Relaxed structures: Mo0.75W0.25Se2 on GaTe

In the stack, the two sheets are strained by up to about 3% to share a cell.

The stack (Ga38Mo21Se56Te38W7), relaxed in r2SCAN+rVV10:
160
Lattice="17.6112 0 0 8.8056 15.2518 0 0 0 25.9554" pbc="T T F"
Te 15.294 0.268 6.989
Te 8.343 1.07 6.992
Te 1.391 1.874 6.99
Te 12.05 2.677 6.986
Te 5.099 3.478 6.987
Te 15.757 4.279 6.989
Te 8.806 5.084 6.99
Te 19.465 5.887 6.988
Te 12.513 6.69 6.992
Te 5.562 7.492 6.991
Te 16.221 8.295 6.989
Te 9.268 9.097 6.987
Te 19.928 9.9 6.988
Te 12.978 10.703 6.988
Te 23.637 11.506 6.99
Te 16.685 12.308 6.988
Te 9.733 13.11 6.989
Te 20.391 13.913 6.989
Te 13.439 14.718 6.989
Ga 0 0 8.258
Ga 10.666 0.805 8.259
Ga 3.709 1.609 8.261
Ga 14.363 2.408 8.261
Ga 7.415 3.212 8.261
Ga 18.075 4.016 8.26
Ga 11.123 4.814 8.261
Ga 4.169 5.614 8.259
Ga 14.835 6.42 8.259
Ga 7.88 7.224 8.261
Ga 18.536 8.028 8.26
Ga 11.582 8.835 8.259
Ga 22.245 9.637 8.259
Ga 15.296 10.437 8.26
Ga 8.344 11.235 8.261
Ga 19.002 12.038 8.261
Ga 12.051 12.842 8.259
Ga 22.707 13.646 8.26
Ga 15.753 14.446 8.259
Ga 0.001 0 10.685
Ga 10.668 0.805 10.681
Ga 3.708 1.61 10.686
Ga 14.362 2.407 10.685
Ga 7.416 3.214 10.685
Ga 18.077 4.015 10.685
Ga 11.121 4.813 10.686
Ga 4.17 5.614 10.681
Ga 14.834 6.419 10.684
Ga 7.88 7.224 10.687
Ga 18.538 8.029 10.684
Ga 11.581 8.836 10.683
Ga 22.244 9.635 10.683
Ga 15.297 10.437 10.685
Ga 8.347 11.235 10.685
Ga 19 12.038 10.687
Ga 12.05 12.84 10.682
Ga 22.707 13.649 10.683
Ga 15.753 14.445 10.684
Te 8.348 1.064 11.95
Te 23.638 11.508 11.944
Te 15.296 0.268 11.962
Te 1.389 1.876 11.964
Te 12.047 2.676 11.966
Te 5.102 3.485 11.957
Te 15.754 4.273 11.951
Te 8.809 5.084 11.965
Te 19.468 5.885 11.963
Te 12.511 6.698 11.95
Te 5.555 7.489 11.958
Te 16.228 8.294 11.955
Te 9.268 9.093 11.964
Te 19.926 9.903 11.963
Te 12.978 10.705 11.964
Te 16.682 12.305 11.964
Te 9.738 13.108 11.961
Te 20.392 13.918 11.962
Te 13.432 14.717 11.952
Se 2.201 0.53 15.64
Se 10.999 0.535 15.634
Se 16.664 1.625 15.633
Se 4.71 2.704 15.65
Se 13.526 2.713 15.639
Se 10.374 3.801 15.634
Se 19.18 3.802 15.636
Se 7.224 4.891 15.638
Se 4.084 5.978 15.631
Se 9.744 7.069 15.635
Se 18.547 7.076 15.64
Se 6.606 8.162 15.644
Se 15.397 8.157 15.65
Se 12.258 9.246 15.637
Se 21.071 9.245 15.642
Se 9.115 10.346 15.64
Se 17.922 10.336 15.635
Se 14.775 11.427 15.636
Se 11.635 12.515 15.634
Se 20.438 12.51 15.638
Se 8.478 13.608 15.642
Se 17.295 13.614 15.641
Se 22.948 14.689 15.641
Se 7.853 1.628 15.652
Se 16.035 4.897 15.653
Se 12.895 5.972 15.652
Se 23.582 11.427 15.66
Se 14.155 14.696 15.65
Mo 0.306 0.175 17.292
W 9.116 0.173 17.295
Mo 5.969 1.254 17.305
Mo 14.783 1.259 17.292
W 2.823 2.348 17.294
Mo 11.629 2.354 17.291
Mo 8.492 3.442 17.296
Mo 17.292 3.433 17.295
Mo 5.336 4.531 17.294
W 14.15 4.525 17.301
Mo 11 5.61 17.294
Mo 19.814 5.62 17.291
W 7.859 6.705 17.292
Mo 16.66 6.714 17.301
Mo 4.713 7.788 17.294
Mo 13.521 7.796 17.3
Mo 10.368 8.89 17.292
W 19.18 8.887 17.293
Mo 7.237 9.977 17.302
Mo 16.032 9.97 17.294
W 12.889 11.063 17.291
Mo 21.69 11.066 17.3
Mo 9.743 12.151 17.294
Mo 18.555 12.154 17.292
Mo 15.404 13.246 17.297
W 24.209 13.245 17.3
Mo 12.268 14.332 17.295
Mo 21.061 14.326 17.292
Se 2.197 0.534 18.947
Se 11.001 0.534 18.945
Se 16.663 1.622 18.949
Se 4.708 2.713 18.95
Se 13.519 2.711 18.947
Se 10.374 3.801 18.949
Se 19.18 3.802 18.946
Se 7.228 4.893 18.946
Se 4.083 5.98 18.948
Se 9.743 7.069 18.945
Se 18.553 7.073 18.947
Se 6.602 8.156 18.948
Se 21.064 9.246 18.949
Se 12.259 9.251 18.947
Se 17.922 10.337 18.946
Se 14.774 11.426 18.946
Se 11.634 12.515 18.945
Se 20.435 12.517 18.95
Se 8.486 13.607 18.948
Se 17.295 13.608 18.947
Se 22.952 14.696 18.947
Se 7.86 1.623 18.951
Se 16.035 4.89 18.951
Se 12.889 5.977 18.951
Se 15.404 8.161 18.953
Se 9.118 10.339 18.951
Se 23.582 11.429 18.954
Se 14.148 14.693 18.954
